Relaxed crystal structures

MgMnN2 (Fd-3m), relaxed in r2SCAN:
{"group": "Fd-3m", "origin": 2, "cell": {"a": 8.332}, "sites": [["Mg", "16c", 0, 0, 0], ["Mn", "16d", 0.5, 0.5, 0.5], ["N", "32e", 0.2585, 0.2585, 0.2585]]}

LiMn4N5 (I4/m), relaxed in r2SCAN:
{"group": "I4/m", "cell": {"a": 6.537, "c": 4.069}, "sites": [["Li", "2a", 0, 0, 0], ["Mn", "8h", 0.2063, 0.396, 0], ["N", "2b", 0, 0, 0.5], ["N", "8h", 0.3144, 0.1096, 0]]}

Mn2AlN4 (Fd-3m), relaxed in r2SCAN:
{"group": "Fd-3m", "origin": 2, "cell": {"a": 8.128}, "sites": [["Al", "8a", 0.125, 0.125, 0.125], ["Mn", "16d", 0.5, 0.5, 0.5], ["N", "32e", 0.2582, 0.2582, 0.2582]]}

Li3Mn5N8 (R-3m), relaxed in r2SCAN:
{"group": "R-3m", "cell": {"a": 5.747, "c": 14.309}, "sites": [["Li", "9d", 0.5, 0, 0.5], ["Mn", "3a", 0, 0, 0], ["Mn", "3b", 0, 0, 0.5], ["Mn", "9e", 0.5, 0, 0], ["N", "6c", 0, 0, 0.261], ["N", "18h", 0.4942, 0.5058, 0.2563]]}

MnVN2 (P4/mmm), relaxed in r2SCAN:
{"group": "P4/mmm", "cell": {"a": 2.925, "c": 4.257}, "sites": [["Mn", "1a", 0, 0, 0], ["V", "1d", 0.5, 0.5, 0.5], ["N", "1b", 0, 0, 0.5], ["N", "1c", 0.5, 0.5, 0]]}

NaMn2N3 (C2/m), relaxed in r2SCAN:
{"group": "C2/m", "cell": {"a": 5.136, "b": 8.809, "c": 5.255, "beta": 109.58}, "sites": [["Na", "4g", 0, 0.166, 0], ["Mn", "2b", 0, 0.5, 0], ["Mn", "2c", 0, 0, 0.5], ["Mn", "4h", 0, 0.6671, 0.5], ["N", "4i", 0.2895, 0, 0.2871], ["N", "8j", 0.2439, 0.3479, 0.2811]]}

MnTi3N4 (I4/mmm), relaxed in r2SCAN:
{"group": "I4/mmm", "cell": {"a": 4.21, "c": 8.563}, "sites": [["Mn", "2a", 0, 0, 0], ["Ti", "2b", 0, 0, 0.5], ["Ti", "4d", 0, 0.5, 0.25], ["N", "4c", 0, 0.5, 0], ["N", "4e", 0, 0, 0.251]]}

MnTi3N4 (R-3m), relaxed in r2SCAN:
{"group": "R-3m", "cell": {"a": 3.007, "c": 29.782}, "sites": [["Mn", "3a", 0, 0, 0], ["Ti", "3b", 0, 0, 0.5], ["Ti", "6c", 0, 0, 0.249], ["N", "6c", 0, 0, 0.3799], ["N", "6c", 0, 0, 0.1257]]}
